Relaxed surfaces of Pd6BeSb2 (P-62m)

Miller indices refer to the conventional cell with roughly a = 6.9 Å, c = 3.5 Å. A slab's termination, or an adsorbate's site, needn't be the most stable one. Unless it was free, the lattice is the bulk crystal's, which may come from another functional.

A (10-10) slab with H added as an adsorbate (Be4HPd24Sb8), relaxed in RPBE with the first 24 atoms held:
37
Lattice="-7.0222 0 0 -3.5111 -6.9814 0 0 0 24.8913" pbc="T T F"
Sb -8.778 -3.499 6.092
Sb -5.267 -3.499 6.092
Pd -7.022 -1.418 6.097
Pd -3.511 -1.418 6.097
Pd -8.778 -6.187 6.751
Pd -5.267 -6.187 6.751
Pd -7.022 -4.317 8.107
Pd -3.511 -4.317 8.107
Be -7.022 -6.975 8.172
Be -3.511 -6.975 8.172
Pd -5.267 -1.693 8.243
Pd -1.756 -1.693 8.243
Pd -8.778 -6.097 9.628
Pd -5.267 -6.097 9.628
Sb -5.267 -3.465 10.186
Sb -1.756 -3.465 10.186
Pd -7.022 -1.255 10.517
Pd -3.511 -1.255 10.517
Pd -7.022 -4.746 11.874
Pd -3.511 -4.746 11.874
Sb -8.778 -6.956 12.205
Sb -5.267 -6.956 12.205
Pd -5.267 -2.606 12.763
Pd -1.756 -2.606 12.763
Pd -5.267 -5.194 14.111
Pd -8.778 -5.201 14.198
Be -7.018 -3.482 14.205
Be -3.515 -3.482 14.205
Pd -7.034 -0.804 14.301
Pd -3.499 -0.804 14.301
Pd -1.756 -2.774 15.637
Pd -5.267 -2.633 15.646
Pd -6.869 -4.909 16.316
Pd -3.664 -4.909 16.316
Sb -1.756 -0.157 16.34
Sb -8.778 -6.9 16.35
H -5.267 -3.996 16.797

A (10-10) slab with H added as an adsorbate (Be4HPd24Sb8), relaxed in RPBE with the first 24 atoms held:
37
Lattice="-7.0222 0 0 -3.5111 -6.9814 0 0 0 24.8913" pbc="T T F"
Sb -8.778 -3.499 6.092
Sb -5.267 -3.499 6.092
Pd -7.022 -1.418 6.097
Pd -3.511 -1.418 6.097
Pd -8.778 -6.187 6.751
Pd -5.267 -6.187 6.751
Pd -7.022 -4.317 8.107
Pd -3.511 -4.317 8.107
Be -7.022 -6.975 8.172
Be -3.511 -6.975 8.172
Pd -5.267 -1.693 8.243
Pd -1.756 -1.693 8.243
Pd -8.778 -6.097 9.628
Pd -5.267 -6.097 9.628
Sb -5.267 -3.465 10.186
Sb -1.756 -3.465 10.186
Pd -7.022 -1.255 10.517
Pd -3.511 -1.255 10.517
Pd -7.022 -4.746 11.874
Pd -3.511 -4.746 11.874
Sb -8.778 -6.956 12.205
Sb -5.267 -6.956 12.205
Pd -5.267 -2.606 12.763
Pd -1.756 -2.606 12.763
Be -7.022 -3.546 14.127
Pd -8.809 -5.184 14.153
Pd -5.235 -5.184 14.153
Be -3.511 -3.451 14.236
Pd -7.022 -0.768 14.231
Pd -3.511 -0.878 14.371
Pd -5.408 -2.679 15.66
Pd -1.615 -2.679 15.66
Pd -7.022 -4.983 16.308
Pd -3.511 -4.839 16.3
Sb -5.325 -0.003 16.317
Sb -1.698 -0.003 16.317
H -7.022 -3.204 16.486

A (10-10) slab with S added as an adsorbate (Be4Pd24SSb8), relaxed in RPBE with the first 24 atoms held:
37
Lattice="-7.0222 0 0 -3.5111 -6.9814 0 0 0 24.8913" pbc="T T F"
Sb -8.778 -3.499 6.092
Sb -5.267 -3.499 6.092
Pd -7.022 -1.418 6.097
Pd -3.511 -1.418 6.097
Pd -8.778 -6.187 6.751
Pd -5.267 -6.187 6.751
Pd -7.022 -4.317 8.107
Pd -3.511 -4.317 8.107
Be -7.022 -6.975 8.172
Be -3.511 -6.975 8.172
Pd -5.267 -1.693 8.243
Pd -1.756 -1.693 8.243
Pd -8.778 -6.097 9.628
Pd -5.267 -6.097 9.628
Sb -5.267 -3.465 10.186
Sb -1.756 -3.465 10.186
Pd -7.022 -1.255 10.517
Pd -3.511 -1.255 10.517
Pd -7.022 -4.746 11.874
Pd -3.511 -4.746 11.874
Sb -8.778 -6.956 12.205
Sb -5.267 -6.956 12.205
Pd -5.267 -2.606 12.763
Pd -1.756 -2.606 12.763
Pd -8.778 -5.202 14.166
Pd -5.267 -5.172 14.162
Be -7.019 -3.466 14.194
Be -3.514 -3.466 14.194
Pd -7.035 -0.814 14.263
Pd -3.498 -0.814 14.263
Pd -5.267 -2.665 15.595
Pd -1.756 -2.647 15.688
Sb -5.267 -6.903 16.283
Pd -6.995 -4.81 16.348
Pd -3.539 -4.81 16.348
Sb -5.267 -0.016 16.311
S -8.778 -3.975 17.628

A (10-10) slab with S added as an adsorbate (Be4Pd24SSb8), relaxed in RPBE with the first 24 atoms held:
37
Lattice="-7.0222 0 0 -3.5111 -6.9814 0 0 0 24.8913" pbc="T T F"
Sb -8.778 -3.499 6.092
Sb -5.267 -3.499 6.092
Pd -7.022 -1.418 6.097
Pd -3.511 -1.418 6.097
Pd -8.778 -6.187 6.751
Pd -5.267 -6.187 6.751
Pd -7.022 -4.317 8.107
Pd -3.511 -4.317 8.107
Be -7.022 -6.975 8.172
Be -3.511 -6.975 8.172
Pd -5.267 -1.693 8.243
Pd -1.756 -1.693 8.243
Pd -8.778 -6.097 9.628
Pd -5.267 -6.097 9.628
Sb -5.267 -3.465 10.186
Sb -1.756 -3.465 10.186
Pd -7.022 -1.255 10.517
Pd -3.511 -1.255 10.517
Pd -7.022 -4.746 11.874
Pd -3.511 -4.746 11.874
Sb -8.778 -6.956 12.205
Sb -5.267 -6.956 12.205
Pd -5.267 -2.606 12.763
Pd -1.756 -2.606 12.763
Pd -8.772 -5.189 14.15
Pd -5.273 -5.189 14.15
Be -3.511 -3.54 14.091
Be -7.022 -3.467 14.219
Pd -3.511 -0.795 14.225
Pd -7.022 -0.891 14.391
Pd -5.121 -2.724 15.711
Pd -1.901 -2.724 15.711
Pd -3.511 -5.106 16.341
Pd -7.022 -4.94 16.277
Sb -5.212 -0.067 16.326
Sb -1.81 -0.067 16.326
S -3.511 -3.103 17.414
